Relaxed point defects in Ti3Zr2Br10Hg3 (Cm)

Each is one defect in a periodic cell, named by the atoms that it adds and removes. Nearby atoms may have rearranged, and its site needn't be the most stable one. Unless it was free, the lattice is the bulk crystal's, which may come from another functional.

Ti in place of one Hg atom (Br30Hg8Ti10Zr6, charge -2), relaxed in r2SCAN+rVV10:
54
Lattice="9.0209 8.6912 0.0077 9.0209 -8.6912 0.0077 8.0095 0 -9.7443" pbc="T T T"
Ti 19.865 -3.504 -9.724
Zr 22.883 -1.74 -9.693
Ti 13.85 0.009 -9.691
Ti 19.821 0 -9.732
Ti 25.872 0 -9.698
Zr 10.824 1.744 -9.724
Zr 22.857 1.763 -9.722
Ti 13.904 3.487 -9.736
Ti 16.832 5.249 -9.719
Br 15.884 -6.931 -7.973
Br 18.807 -5.157 -7.957
Br 12.8 -5.136 -7.999
Br 15.804 -3.499 -7.981
Br 12.839 -1.756 -7.999
Br 18.899 -1.748 -7.998
Br 18.885 1.768 -7.983
Br 12.818 5.161 -7.954
Br 18.815 5.198 -7.962
Br 9.795 0.022 -7.876
Br 15.873 0.013 -7.887
Br 21.791 0.018 -7.929
Br 12.861 1.779 -7.896
Br 15.824 3.554 -7.936
Br 15.896 6.972 -7.931
Ti 13.791 -0.06 -6.304
Hg 11.883 -6.829 -4.864
Hg 18.395 -0.138 -4.939
Hg 5.731 0.172 -4.859
Hg 12.789 -2.487 -4.792
Hg 12.103 7.002 -4.805
Hg 15.663 -1.234 -4.674
Hg 14.796 1.952 -4.71
Hg 11.774 0.585 -4.626
Br 7.81 -3.532 -1.78
Br 10.904 -1.75 -1.753
Br 1.767 0.039 -1.797
Br 7.787 0.024 -1.804
Br 7.819 3.581 -1.786
Br 10.802 5.206 -1.756
Br 10.824 -5.16 -1.735
Br 13.846 -3.517 -1.722
Br 4.882 -1.7 -1.731
Br 16.904 -1.712 -1.708
Br 13.81 -0.002 -1.746
Br 4.896 1.748 -1.709
Br 16.907 1.738 -1.727
Br 10.87 1.766 -1.739
Br 13.812 3.551 -1.749
Ti 8.835 -5.206 0.005
Ti 5.859 -3.443 -0.012
Zr 2.787 -1.689 0.001
Zr 8.839 -1.748 -0.018
Zr 8.798 1.807 0.005
Ti 11.81 3.526 0.006

Ti in place of one Hg atom (Br30Hg8Ti10Zr6, charge +1, atomic moments summing to 2.2 μB), relaxed in r2SCAN+rVV10:
54
Lattice="9.0209 8.6912 0.0077 9.0209 -8.6912 0.0077 8.0095 0 -9.7443" pbc="T T T"
Ti 20.067 -3.505 -9.731
Zr 23.079 -1.782 -9.723
Zr 17.016 -1.716 -9.729
Ti 20.021 0.007 -9.72
Zr 23.089 1.79 -9.716
Br 13.039 -1.732 -8.057
Br 13.044 1.724 -8.071
Br 16.095 -6.948 -7.972
Br 19.006 -5.191 -8
Br 13.015 -5.146 -7.96
Br 16.012 -3.498 -7.972
Br 19.082 -1.748 -7.992
Br 9.962 -0.007 -8.04
Br 22.025 0.002 -7.959
Br 19.077 1.754 -7.99
Br 16.003 3.499 -7.986
Br 13.013 5.148 -7.966
Br 18.992 5.18 -8.025
Br 16.087 6.945 -7.982
Br 15.96 0.002 -7.933
Hg 10.585 -1.846 -5.19
Hg 9.927 1.487 -4.987
Hg 12.017 -7.09 -4.866
Hg 14.064 -1.572 -4.893
Hg 18.054 -0.089 -4.907
Hg 5.968 -0.01 -4.909
Hg 13.478 2.024 -4.873
Hg 12.033 6.995 -4.86
Ti 12.057 0.015 -3.526
Br 10.983 -5.156 -1.774
Br 8.012 -3.491 -1.758
Br 14.019 -3.525 -1.764
Br 5.06 -1.751 -1.792
Br 11.066 -1.756 -1.759
Br 17.07 -1.755 -1.778
Br 1.94 -0.002 -1.832
Br 8.001 -0.002 -1.824
Br 14.055 0.014 -1.76
Br 5.055 1.748 -1.795
Br 11.068 1.771 -1.752
Br 17.078 1.759 -1.773
Br 8.004 3.489 -1.772
Br 10.982 5.155 -1.785
Br 14.036 3.541 -1.743
Zr 2.999 -1.755 -0.063
Zr 2.996 1.75 -0.06
Ti 8.982 -5.209 -0.003
Ti 6.043 -3.482 -0.005
Ti 6.001 -0.004 -0.049
Ti 17.981 0.001 -0.022
Zr 9.003 1.717 0.006
Ti 6.034 3.49 -0.022
Ti 12.063 3.506 0.01
Ti 8.974 5.206 -0.019

Ti in place of one Br atom (Br29Hg9Ti10Zr6, charge +1, atomic moments summing to 1.6 μB), loosely relaxed in r2SCAN+rVV10:
54
Lattice="9.0209 8.6912 0.0077 9.0209 -8.6912 0.0077 8.0095 0 -9.7443" pbc="T T T"
Ti 25.892 -0.001 -9.711
Ti 19.988 3.495 -9.713
Ti 16.913 5.25 -9.62
Br 18.959 -5.112 -8.059
Br 19.05 -1.71 -8.053
Br 12.978 1.803 -8.065
Br 12.947 5.224 -8.122
Br 16.017 -6.882 -8.026
Br 12.948 -5.133 -7.997
Br 15.954 -3.481 -8.018
Br 13.006 -1.678 -8.001
Br 15.934 0.036 -7.957
Br 21.977 -0.012 -8.023
Br 9.895 0.053 -8.011
Br 19.033 1.766 -7.99
Br 18.963 5.213 -7.978
Br 15.91 3.536 -7.939
Br 16.006 6.993 -7.911
Hg 6.04 0.211 -4.904
Hg 11.585 0.28 -4.893
Hg 20.891 1.025 -4.927
Hg 14.563 1.596 -4.889
Hg 8.794 1.972 -4.863
Hg 13.123 6.408 -4.903
Hg 19.06 -1.997 -4.811
Hg 8.863 -1.578 -4.827
Hg 16.024 -1.075 -4.23
Ti 8.845 6.847 -2.076
Br 1.845 -0.013 -1.877
Br 10.934 -5.122 -1.825
Br 7.917 -3.483 -1.763
Br 14.004 -3.455 -1.813
Br 11.018 -1.683 -1.777
Br 13.937 0.026 -1.785
Br 7.924 0.075 -1.784
Br 17.017 1.731 -1.768
Br 5.01 1.789 -1.79
Br 10.955 5.19 -1.777
Br 5.021 -1.681 -1.724
Br 11.023 1.801 -1.733
Br 13.936 3.58 -1.747
Br 7.959 3.666 -1.738
Ti 11.971 -3.441 -0.072
Zr 15.152 -1.714 -0.077
Zr 2.931 1.801 -0.07
Ti 8.972 -5.17 -0.048
Ti 5.95 -3.432 0
Zr 2.954 -1.704 -0.016
Zr 8.969 -1.703 -0.024
Ti 5.941 0.063 -0.011
Ti 11.955 0.052 -0.02
Zr 8.971 1.814 0.009
Zr 14.981 1.787 -0.016
Ti 5.963 3.53 -0.04

Ti in place of one Br atom (Br29Hg9Ti10Zr6, charge -1), relaxed in r2SCAN+rVV10:
54
Lattice="9.0209 8.6912 0.0077 9.0209 -8.6912 0.0077 8.0095 0 -9.7443" pbc="T T T"
Zr 10.959 -1.697 -9.726
Ti 25.975 0 -9.707
Ti 19.96 3.519 -9.724
Ti 16.99 5.31 -9.671
Br 19.045 -1.701 -8.059
Br 12.987 1.814 -8.059
Br 12.953 5.238 -8.14
Br 15.995 -6.86 -7.997
Br 12.94 -5.135 -8.01
Br 18.958 -5.1 -8.046
Br 15.95 -3.475 -8.025
Br 13.024 -1.676 -7.985
Br 15.939 0.045 -7.965
Br 21.973 -0.006 -8.042
Br 9.929 0.073 -7.958
Br 19.021 1.776 -7.993
Br 15.901 3.546 -7.967
Br 18.98 5.219 -7.941
Br 16.015 7.003 -7.932
Hg 6.09 0.091 -4.926
Hg 11.795 0.172 -4.891
Hg 20.955 1.01 -4.919
Hg 14.743 1.515 -4.903
Hg 8.909 1.816 -4.862
Hg 12.932 6.467 -4.943
Hg 8.958 -1.56 -4.84
Hg 18.873 -1.775 -4.706
Hg 15.833 -1.367 -4.156
Ti 17.754 -1.757 -1.955
Br 10.928 -5.125 -1.832
Br 7.913 -3.485 -1.773
Br 13.971 -3.464 -1.833
Br 11.012 -1.679 -1.786
Br 1.844 -0.024 -1.847
Br 13.914 0.046 -1.8
Br 7.915 0.076 -1.798
Br 17.036 1.713 -1.772
Br 4.999 1.785 -1.795
Br 11.009 1.819 -1.761
Br 7.957 3.688 -1.751
Br 10.913 5.258 -1.78
Br 5.003 -1.676 -1.726
Br 13.926 3.589 -1.749
Ti 11.96 -3.443 -0.076
Zr 15.171 -1.713 -0.139
Zr 2.92 1.805 -0.06
Ti 5.944 3.541 -0.058
Ti 8.979 -5.174 -0.046
Ti 5.944 -3.421 -0.003
Zr 8.964 -1.697 -0.032
Ti 5.945 0.064 -0.012
Ti 11.94 0.068 -0.029
Zr 8.968 1.824 -0.008
Zr 14.987 1.781 -0.025

Ti in place of one Br atom (Br29Hg9Ti10Zr6, charge -3), loosely relaxed in r2SCAN+rVV10:
54
Lattice="9.0209 8.6912 0.0077 9.0209 -8.6912 0.0077 8.0095 0 -9.7443" pbc="T T T"
Ti 13.995 -3.582 -9.717
Zr 10.984 -1.854 -9.66
Zr 23.024 -1.855 -9.729
Ti 14.01 -0.091 -9.721
Zr 16.996 1.673 -9.714
Zr 23.007 1.663 -9.723
Zr 10.887 1.843 -9.688
Ti 20.006 3.451 -9.671
Ti 17.036 5.102 -9.679
Ti 17.006 8.58 -9.708
Br 12.886 5.016 -8.067
Br 16.103 -6.991 -8.03
Br 19.06 1.609 -7.952
Br 13.019 1.685 -8.023
Br 12.996 -5.26 -7.931
Ti 18.677 -4.609 -7.936
Br 16.116 -3.644 -7.93
Br 19.058 -1.947 -7.946
Br 13.073 -1.82 -7.938
Br 15.985 -0.115 -7.94
Br 21.964 -0.119 -7.938
Br 9.954 -0.016 -7.901
Br 15.97 3.437 -7.93
Br 18.98 5.083 -7.853
Br 16.032 6.86 -7.932
Hg 10.979 3.484 -5.421
Hg 14.824 -1.699 -4.801
Hg 17.967 -0.797 -4.842
Hg 5.825 -0.127 -4.849
Hg 12.119 0.658 -4.825
Hg 20.824 1.041 -4.829
Hg 8.724 1.425 -4.826
Hg 15.26 1.559 -4.846
Hg 11.944 6.485 -4.827
Br 10.958 -5.239 -1.918
Br 11.018 -1.773 -1.908
Br 7.934 -3.578 -1.793
Br 14.063 -3.625 -1.826
Br 7.944 -0.076 -1.786
Br 13.963 -0.096 -1.775
Br 17.035 1.577 -1.783
Br 8.02 3.44 -1.762
Br 17.09 -1.851 -1.683
Br 5.012 -1.825 -1.686
Br 1.947 -0.082 -1.702
Br 5.008 1.653 -1.723
Br 11.068 1.672 -1.697
Br 13.966 3.443 -1.729
Br 10.981 5.086 -1.692
Ti 11.957 -3.521 -0.163
Ti 9.03 -5.297 -0.113
Zr 9.059 -1.838 -0.031
Ti 11.979 -0.198 -0.003
Ti 6.07 3.365 -0.021

Ti in place of one Br atom (Br29Hg9Ti10Zr6, charge -2, atomic moments summing to 2.2 μB), relaxed in r2SCAN+rVV10:
54
Lattice="9.0209 8.6912 0.0077 9.0209 -8.6912 0.0077 8.0095 0 -9.7443" pbc="T T T"
Ti 14.019 -3.585 -9.723
Zr 17.06 -1.885 -9.729
Zr 10.985 -1.822 -9.666
Ti 14.021 -0.084 -9.703
Zr 17.027 1.642 -9.712
Ti 19.962 3.375 -9.687
Ti 17.034 5.078 -9.692
Ti 16.945 8.548 -9.72
Zr 10.851 1.965 -9.612
Br 16.081 -7.014 -8.026
Br 12.987 -5.285 -7.959
Br 21.974 -0.112 -7.958
Br 13.024 1.688 -7.982
Br 12.95 5.052 -8.05
Ti 18.614 -4.651 -7.935
Br 19.072 -1.952 -7.896
Br 13.059 -1.829 -7.93
Br 16.005 -0.127 -7.925
Br 9.953 -0.012 -7.898
Br 19.056 1.601 -7.93
Br 15.998 3.412 -7.936
Br 18.999 5.09 -7.885
Br 16.037 6.837 -7.923
Br 16.083 -3.648 -7.842
Hg 10.923 3.527 -5.401
Hg 5.797 -0.197 -4.862
Hg 12.084 0.569 -4.864
Hg 8.657 1.403 -4.855
Hg 15.253 1.591 -4.869
Hg 11.861 -7.508 -4.83
Hg 14.813 -1.663 -4.827
Hg 17.993 -0.631 -4.844
Hg 12.022 6.585 -4.812
Br 10.973 -5.25 -1.963
Br 7.949 -3.58 -1.805
Br 14.061 -3.608 -1.829
Br 11.022 -1.813 -1.846
Br 7.968 -0.107 -1.761
Br 13.964 -0.098 -1.779
Br 17.03 1.578 -1.827
Br 8.028 3.406 -1.77
Br 17.09 -1.879 -1.733
Br 5.006 -1.82 -1.699
Br 1.951 -0.042 -1.691
Br 4.983 1.655 -1.714
Br 11.054 1.663 -1.733
Br 13.962 3.431 -1.737
Br 10.995 5.103 -1.698
Ti 9.018 -5.344 -0.158
Ti 12.018 -3.603 -0.143
Zr 15.041 -1.854 0.007
Ti 11.953 -0.141 -0.008
Zr 15.036 1.643 0.003
Ti 6.063 3.38 -0.016

Br in place of one Zr atom (Br31Hg9Ti9Zr5, charge -1, atomic moments summing to 1.5 μB), loosely relaxed in r2SCAN+rVV10:
54
Lattice="9.0209 8.6912 0.0077 9.0209 -8.6912 0.0077 8.0095 0 -9.7443" pbc="T T T"
Ti 14.039 -3.606 -9.729
Zr 10.966 -1.759 -9.733
Ti 26.018 -0.012 -9.725
Ti 20.005 3.392 -9.726
Ti 17.044 5.214 -9.73
Br 18.947 -5.129 -8.054
Br 16.066 -6.969 -7.964
Br 12.946 -5.224 -7.96
Br 15.972 -3.504 -8.037
Br 13.033 -1.78 -8.038
Br 22.058 -0.003 -7.972
Br 19.021 1.631 -8.023
Br 12.882 1.827 -7.977
Br 16.042 3.514 -7.999
Br 13.133 5.114 -7.993
Br 19.01 5.116 -7.977
Br 16.095 6.934 -7.97
Br 9.934 -0.024 -7.941
Br 19.481 -1.91 -7.659
Br 15.628 0.227 -7.713
Hg 5.958 -0.043 -4.97
Hg 11.932 -7.133 -4.871
Hg 17.949 -0.089 -4.948
Hg 12.085 0.052 -4.949
Hg 9.164 1.723 -4.868
Hg 14.99 -1.696 -4.845
Hg 14.972 1.792 -4.761
Hg 9.065 -1.614 -4.733
Hg 12.16 6.949 -4.736
Br 11.536 -1.92 -2.147
Br 7.599 0.269 -2.066
Br 1.922 -0.036 -1.797
Br 14.066 0.004 -1.758
Br 17.082 1.717 -1.763
Br 4.869 1.824 -1.774
Br 10.936 -5.134 -1.7
Br 14.161 -3.586 -1.728
Br 7.952 -3.51 -1.701
Br 5.037 -1.776 -1.675
Br 17.115 -1.756 -1.75
Br 11.032 1.651 -1.722
Br 8.035 3.528 -1.731
Br 13.953 3.48 -1.742
Br 11.002 5.117 -1.726
Br 9.591 -0.9 -0.057
Ti 8.884 -5.235 0.003
Ti 12.161 -3.408 -0.007
Zr 15.103 -1.763 0.014
Ti 12.058 -0.262 -0.009
Ti 5.851 0.17 0.002
Zr 8.824 1.602 -0.008
Zr 2.891 1.726 -0.005
Zr 15.067 1.755 0.012
Ti 6.058 3.431 0.006

Br in place of one Zr atom (Br31Hg9Ti9Zr5, charge -3), loosely relaxed in r2SCAN+rVV10:
54
Lattice="9.0209 8.6912 0.0077 9.0209 -8.6912 0.0077 8.0095 0 -9.7443" pbc="T T T"
Ti 13.989 -3.559 -9.737
Zr 10.971 -1.774 -9.739
Ti 26.016 0.021 -9.726
Zr 23.094 1.793 -9.73
Ti 20.024 3.461 -9.728
Ti 17.043 5.211 -9.73
Br 18.948 -5.133 -8.05
Br 15.99 -3.45 -8.062
Br 12.956 -5.192 -7.956
Br 13.034 -1.746 -8.047
Br 22.058 0.011 -7.981
Br 19.032 1.647 -8.032
Br 12.902 1.814 -7.954
Br 16.015 3.524 -8.008
Br 13.126 5.106 -7.972
Br 18.995 5.127 -7.961
Br 16.099 6.946 -7.981
Br 16.074 -6.951 -7.943
Br 9.938 -0.015 -7.947
Br 19.448 -1.915 -7.686
Br 15.653 0.219 -7.7
Hg 17.974 -0.122 -4.977
Hg 11.916 -7.25 -4.895
Hg 5.87 -0.184 -4.945
Hg 12.118 -0.088 -4.934
Hg 9.404 1.707 -4.854
Hg 15.05 -1.633 -4.839
Hg 14.84 1.772 -4.789
Hg 9.076 -1.58 -4.654
Hg 12.03 6.854 -4.722
Br 11.5 -1.926 -2.121
Br 7.626 0.265 -2.092
Br 14.152 -3.591 -1.751
Br 1.923 -0.02 -1.795
Br 17.086 1.736 -1.779
Br 4.89 1.817 -1.803
Br 10.939 -5.138 -1.703
Br 7.968 -3.467 -1.695
Br 5.03 -1.746 -1.688
Br 17.116 -1.744 -1.737
Br 14.066 0.021 -1.747
Br 11.049 1.661 -1.701
Br 8.009 3.541 -1.729
Br 13.962 3.504 -1.748
Br 10.983 5.122 -1.743
Br 9.58 -0.867 -0.056
Ti 8.905 -5.229 0.005
Ti 12.204 -3.476 -0.002
Zr 15.081 -1.78 0.013
Ti 12.065 -0.324 -0.008
Ti 5.845 0.177 -0.003
Zr 8.801 1.636 -0.009
Zr 2.934 1.755 -0.007
Ti 5.992 3.427 0.002

Br in place of one Zr atom (Br31Hg9Ti9Zr5, charge -2, atomic moments summing to 0.6 μB), relaxed in r2SCAN+rVV10:
54
Lattice="9.0209 8.6912 0.0077 9.0209 -8.6912 0.0077 8.0095 0 -9.7443" pbc="T T T"
Ti 14.022 -3.59 -9.728
Zr 23.111 -1.779 -9.73
Zr 10.98 -1.747 -9.739
Ti 19.978 3.45 -9.733
Ti 17.007 5.242 -9.734
Br 15.978 -3.494 -8.051
Br 12.948 -5.225 -7.966
Br 18.928 -5.141 -8.042
Br 13.028 -1.762 -8.025
Br 9.943 -0.009 -7.954
Br 22.057 0.009 -7.984
Br 19.025 1.618 -8.031
Br 12.895 1.838 -7.957
Br 16.051 3.503 -8.011
Br 18.989 5.149 -7.965
Br 16.076 -6.981 -7.932
Br 13.161 5.116 -7.949
Br 16.091 6.943 -7.95
Br 15.641 0.233 -7.675
Br 19.459 -1.927 -7.618
Hg 5.951 -0.056 -4.969
Hg 17.959 -0.089 -4.962
Hg 11.925 -7.149 -4.882
Hg 12.084 0.044 -4.94
Hg 9.202 1.714 -4.861
Hg 14.998 -1.663 -4.837
Hg 14.95 1.763 -4.751
Hg 9.07 -1.598 -4.714
Hg 12.145 6.958 -4.744
Br 11.512 -1.942 -2.177
Br 7.613 0.27 -2.097
Br 14.185 -3.586 -1.765
Br 17.107 -1.747 -1.775
Br 1.931 -0.014 -1.791
Br 17.093 1.705 -1.797
Br 4.885 1.834 -1.792
Br 10.979 5.149 -1.751
Br 10.917 -5.146 -1.707
Br 7.956 -3.506 -1.688
Br 5.033 -1.761 -1.695
Br 14.064 0.015 -1.747
Br 11.033 1.634 -1.717
Br 8.043 3.515 -1.723
Br 13.957 3.479 -1.742
Ti 8.857 -5.249 0.003
Ti 12.245 -3.461 0.002
Br 9.551 -0.934 -0.05
Ti 12.022 -0.383 -0.011
Ti 17.994 -0.017 0.016
Ti 5.85 0.2 0.002
Zr 8.814 1.58 -0.007
Zr 2.926 1.761 -0.005
Zr 15.119 1.763 0.011
Ti 6.048 3.451 0.006

Br in place of one Ti atom (Br31Hg9Ti8Zr6, charge +1), loosely relaxed in r2SCAN+rVV10:
54
Lattice="9.0209 8.6912 0.0077 9.0209 -8.6912 0.0077 8.0095 0 -9.7443" pbc="T T T"
Ti 19.988 -0.007 -9.73
Zr 22.937 1.935 -9.73
Br 18.896 -5.306 -8.08
Br 13.154 -1.783 -8.073
Br 13.157 1.764 -8.074
Br 18.891 5.285 -8.079
Br 12.865 -5.051 -8.008
Br 15.999 -3.48 -7.953
Br 19.075 -1.774 -7.996
Br 16.022 -0.009 -7.951
Br 22.002 -0.011 -8.03
Br 19.074 1.754 -7.994
Br 15.998 3.46 -7.953
Br 12.865 5.036 -8.008
Br 15.855 -6.802 -7.943
Br 15.859 6.788 -7.949
Br 10.608 -0.01 -7.405
Hg 12.214 6.934 -5.051
Hg 12.217 -6.945 -5.047
Hg 8.965 -1.67 -4.856
Hg 6.012 -0.02 -4.924
Hg 15.018 -1.659 -4.839
Hg 18.097 -0.018 -4.812
Hg 8.96 1.628 -4.838
Hg 15.082 1.633 -4.832
Hg 12.176 0.029 -4.594
Br 2.61 -0.017 -2.361
Br 7.993 -3.478 -1.781
Br 16.881 -1.902 -1.765
Br 8.011 -0.009 -1.776
Br 16.877 1.883 -1.766
Br 7.992 3.46 -1.78
Br 10.884 -5.307 -1.665
Br 13.88 -3.648 -1.743
Br 5.155 -1.782 -1.674
Br 11.072 -1.767 -1.731
Br 13.998 -0.007 -1.678
Br 5.155 1.764 -1.677
Br 11.071 1.753 -1.728
Br 13.879 3.627 -1.744
Br 10.879 5.284 -1.661
Ti 8.819 -5.142 0.005
Ti 6.086 -3.495 -0.002
Ti 11.929 -3.544 0.002
Zr 14.931 -1.953 0.013
Zr 9.033 -1.767 0.008
Zr 3.035 -1.501 -0.01
Br 0.743 -0.008 -0.011
Ti 6.065 -0.008 0.004
Zr 3.039 1.48 -0.009
Zr 9.031 1.747 0.007
Ti 6.085 3.476 -0.001
Ti 11.927 3.524 0.004
Ti 8.814 5.122 0.008

Br in place of one Ti atom (Br31Hg9Ti8Zr6, charge -1, atomic moments summing to 1.4 μB), relaxed in r2SCAN+rVV10:
54
Lattice="9.0209 8.6912 0.0077 9.0209 -8.6912 0.0077 8.0095 0 -9.7443" pbc="T T T"
Br 25.072 0.008 -9.728
Ti 16.927 5.033 -9.735
Br 19.013 -5.169 -8.035
Br 12.984 -5.082 -8.029
Br 16.012 -3.323 -7.978
Br 13.07 -1.702 -7.998
Br 19.166 -1.721 -7.99
Br 9.973 0.004 -7.982
Br 22.128 0.005 -8.004
Br 13.071 1.709 -7.998
Br 19.163 1.729 -7.987
Br 16.011 3.327 -7.979
Br 12.983 5.092 -8.027
Br 19.012 5.173 -8.035
Br 16.013 0.003 -7.944
Br 15.951 -6.455 -7.598
Br 15.953 6.463 -7.607
Hg 6.109 -0.03 -4.974
Hg 12.169 -7.062 -4.855
Hg 9.104 -1.69 -4.87
Hg 12.014 -0.018 -4.884
Hg 9.101 1.609 -4.875
Hg 14.946 1.627 -4.852
Hg 12.094 7.046 -4.851
Hg 14.92 -1.671 -4.846
Hg 17.983 -0.033 -4.794
Br 16.993 -2.225 -2.111
Br 16.988 2.234 -2.12
Br 8.003 -3.325 -1.758
Br 5.073 -1.701 -1.757
Br 1.971 0.003 -1.787
Br 8.007 0.001 -1.798
Br 5.076 1.709 -1.758
Br 8.002 3.33 -1.759
Br 11.002 -5.162 -1.704
Br 13.999 -3.599 -1.712
Br 11.164 -1.72 -1.744
Br 14.119 0.003 -1.728
Br 11.16 1.729 -1.746
Br 13.998 3.607 -1.716
Br 11.004 5.169 -1.701
Ti 8.914 -5.03 0.006
Ti 12.049 -3.478 0.007
Ti 6.034 -3.383 0.001
Zr 15.238 -1.913 0.01
Zr 3.052 -1.705 -0.008
Zr 9.103 -1.669 0.004
Ti 6.015 0.004 -0.001
Ti 12.097 0.008 0.007
Zr 3.051 1.715 -0.012
Zr 9.101 1.673 0.002
Zr 15.234 1.924 0.006
Ti 6.031 3.387 0
Ti 12.05 3.481 0.004

Br in place of one Ti atom (Br31Hg9Ti8Zr6, charge -3), loosely relaxed in r2SCAN+rVV10:
54
Lattice="9.0209 8.6912 0.0077 9.0209 -8.6912 0.0077 8.0095 0 -9.7443" pbc="T T T"
Zr 22.955 -1.851 -9.724
Ti 16.825 5.132 -9.727
Br 18.931 -5.286 -8.074
Br 13.137 -1.804 -8.057
Br 13.133 1.788 -8.067
Br 18.935 5.266 -8.064
Br 12.902 -5.11 -7.973
Br 19.044 -1.775 -7.987
Br 21.941 0.004 -7.992
Br 19.052 1.76 -7.994
Br 12.896 5.096 -7.962
Br 15.904 -6.852 -7.901
Br 15.989 -3.499 -7.918
Br 15.998 -0.01 -7.942
Br 15.99 3.477 -7.914
Br 15.903 6.837 -7.89
Br 10.556 -0.007 -7.306
Hg 12.28 -6.881 -5.028
Hg 12.194 6.933 -5.047
Hg 8.898 -1.691 -4.871
Hg 5.997 -0.066 -4.926
Hg 8.831 1.633 -4.868
Hg 15.075 -1.719 -4.767
Hg 18.092 0.004 -4.827
Hg 15.099 1.561 -4.811
Hg 12.208 -0.026 -4.602
Br 2.573 -0.004 -2.442
Br 13.907 -3.574 -1.784
Br 7.984 -3.493 -1.83
Br 16.927 -1.846 -1.81
Br 7.988 -0.007 -1.791
Br 16.936 1.831 -1.818
Br 7.984 3.491 -1.811
Br 13.917 3.564 -1.803
Br 10.921 -5.277 -1.682
Br 5.135 -1.805 -1.692
Br 11.044 -1.768 -1.743
Br 13.95 -0.007 -1.713
Br 5.137 1.799 -1.694
Br 11.044 1.759 -1.74
Br 10.922 5.274 -1.664
Ti 8.817 -5.141 -0.003
Ti 6.082 -3.564 -0.008
Ti 11.981 -3.518 0.005
Zr 8.991 -1.78 0.004
Zr 3.023 -1.497 -0.002
Br 0.781 -0.016 -0.001
Ti 6.049 -0.01 0
Ti 11.962 -0.009 0.01
Zr 3.017 1.499 -0.018
Zr 8.99 1.762 0.004
Zr 14.948 1.838 0.006
Ti 11.998 3.511 0
Ti 6.082 3.558 -0.001

Br in place of one Ti atom (Br31Hg9Ti8Zr6, charge -2, atomic moments summing to 0.9 μB), relaxed in r2SCAN+rVV10:
54
Lattice="9.0209 8.6912 0.0077 9.0209 -8.6912 0.0077 8.0095 0 -9.7443" pbc="T T T"
Br 25.098 0.007 -9.724
Ti 16.917 5.046 -9.736
Br 18.99 -5.178 -8.014
Br 12.988 -5.099 -8.027
Br 16.013 -3.328 -7.966
Br 13.071 -1.716 -7.974
Br 19.154 -1.728 -7.972
Br 9.992 0.004 -7.999
Br 22.134 0.001 -8.006
Br 19.153 1.737 -7.97
Br 16.017 3.332 -7.967
Br 12.986 5.098 -8.019
Br 19.002 5.19 -8.018
Br 16.006 0.004 -7.948
Br 13.074 1.722 -7.946
Br 15.942 -6.473 -7.56
Br 15.947 6.476 -7.572
Hg 6.104 -0.034 -4.951
Hg 9.113 -1.688 -4.874
Hg 12.016 -0.011 -4.899
Hg 9.111 1.606 -4.882
Hg 14.937 1.625 -4.852
Hg 12.155 -7.063 -4.844
Hg 14.915 -1.676 -4.844
Hg 17.989 -0.027 -4.791
Hg 12.094 7.043 -4.847
Br 16.983 2.216 -2.154
Br 16.991 -2.209 -2.141
Br 8.003 -3.329 -1.77
Br 5.076 -1.715 -1.783
Br 11.155 -1.727 -1.76
Br 1.986 0 -1.777
Br 8.002 0.003 -1.795
Br 5.088 1.723 -1.815
Br 11.151 1.737 -1.764
Br 8.008 3.336 -1.772
Br 10.979 -5.167 -1.727
Br 14.005 -3.592 -1.719
Br 14.129 0.001 -1.723
Br 14.005 3.591 -1.722
Br 10.993 5.185 -1.722
Ti 8.909 -5.035 0.006
Ti 12.031 -3.508 0.008
Ti 6.035 -3.391 0.001
Zr 15.268 -1.925 0.011
Zr 3.071 -1.698 -0.011
Zr 9.092 -1.677 0.004
Ti 5.977 0.017 -0.003
Ti 12.077 0.007 0.007
Zr 3.101 1.733 -0.015
Zr 9.093 1.683 0.002
Zr 15.27 1.925 0.006
Ti 6.038 3.369 -0.001
Ti 12.035 3.513 0.001
